Computed properties of Nb11Ru (Immm)

The starting structure is a guess, made by putting other elements into another crystal's structure, and relaxing or resizing it with learned potentials.

Method
Structure relaxed by r2SCAN in the program VASP. Relaxed separately: PBEsol (VASP) and the machine-learned potential MACE-MPA-0.

Computing times, on virtual CPUs of a shared Intel Xeon server
Method | k-points | One run
r2SCAN (VASP) | 7×7×7 | not given
r2SCAN (GPAW) | 7×7×7 | 23 min on 8 CPUs
PBEsol (VASP) | 7×7×7 | not given
MACE-MPA-0 | n/a | under 1 s on 1 CPU
One run is the wall time to compute the 12-atom cell from scratch, at fixed geometry with those k-points, plus any analysis of its bands, orbitals and charges, which differs between methods.

The density of states is a broadened average over interpolated bands, and can be 20% or more from the value at the Fermi level itself. The k-mesh alone can make changes of about 3% in the density of states, so its trend here is hardly resolved.

Structure
The crystal is orthorhombic (Immm). Its primitive cell in POSCAR format:
Nb11Ru
1.0
0 -4.671 0
6.5559 0 0
-3.2779 2.3355 6.8605
Nb Ru
11 1
Direct
0 0 0
0.5 0.7441 0
0.5 0.2559 0
0.667 0.667 0.334
0.333 0.333 0.666
0.3348 0.8348 0.6697
0.6652 0.1652 0.3303
0.8364 0.0896 0.6728
0.1636 0.9104 0.3272
0.8364 0.5831 0.6728
0.1636 0.4168 0.3272
0 0.5 0

Properties
Property | Method and value
Formation energy (eV/atom) | r2SCAN gives −0.097, PBEsol gives −0.087, MACE-MPA-0 gives −0.088
Volume per atom (Å³) | r2SCAN gives 17.51, PBEsol gives 17.03, MACE-MPA-0 gives 17.74
Bulk modulus (GPa) | MACE-MPA-0 gives 195
Density of states within 0.4 eV of E_F (states/eV per atom) | r2SCAN gives 1.08, PBEsol gives 1.09

It has no band gap in r2SCAN, and the states at the Fermi level are mainly Nb d.

Stability
At 0 K, MACE-MPA-0 finds no imaginary vibration in a supercell of 48 atoms.